Relaxed surfaces of KCuZrS3 (Cmcm)

Miller indices refer to the conventional cell with roughly a = 3.8 Å, b = 14.2 Å, c = 9.8 Å. A slab's termination, or an adsorbate's site, needn't be the most stable one. Unless it was free, the lattice is the bulk crystal's, which may come from another functional.

A (010) slab (8 Cu, 8 K, 24 S and 8 Zr atoms), relaxed in r2SCAN:
48
Lattice="7.505 0 0 0 9.8082 0 0 0 29.8243" pbc="T T F"
K 7.47 7.356 8.152
K 1.909 2.452 8.325
S 1.87 5.409 9.651
S 5.632 5.421 9.687
S 1.87 9.303 9.651
S 5.632 9.291 9.687
S 3.8 2.452 10.547
S 7.465 2.452 10.534
Cu 1.917 7.356 10.858
Cu 5.591 7.356 10.889
Zr 7.495 0.014 11.409
Zr 3.764 4.906 11.376
Zr 7.495 4.89 11.409
Zr 3.764 9.806 11.376
Cu 1.873 2.452 11.88
Cu 5.64 2.452 11.942
S 0.015 7.356 12.24
S 3.74 7.356 12.265
S 1.882 0.524 13.095
S 5.623 0.51 13.119
S 1.882 4.38 13.095
S 5.623 4.394 13.119
K 1.866 7.356 14.818
K 5.64 7.356 14.814
K 0.011 2.452 15.006
K 3.741 2.452 15.01
S 3.758 5.415 16.705
S 7.499 5.428 16.729
S 3.758 9.298 16.705
S 7.499 9.284 16.729
S 1.861 2.452 17.585
S 5.642 2.452 17.56
Cu 0.003 7.356 17.945
Cu 3.741 7.356 17.882
Zr 5.617 0.002 18.449
Zr 1.886 4.919 18.415
Zr 5.617 4.902 18.449
Zr 1.886 9.794 18.415
Cu 3.791 2.452 18.935
Cu 7.465 2.452 18.967
S 1.916 7.356 19.291
S 5.581 7.356 19.277
S 3.749 0.517 20.137
S 3.749 4.387 20.137
S 0.006 0.505 20.173
S 0.006 4.399 20.173
K 7.472 7.356 21.5
K 1.911 2.452 21.672
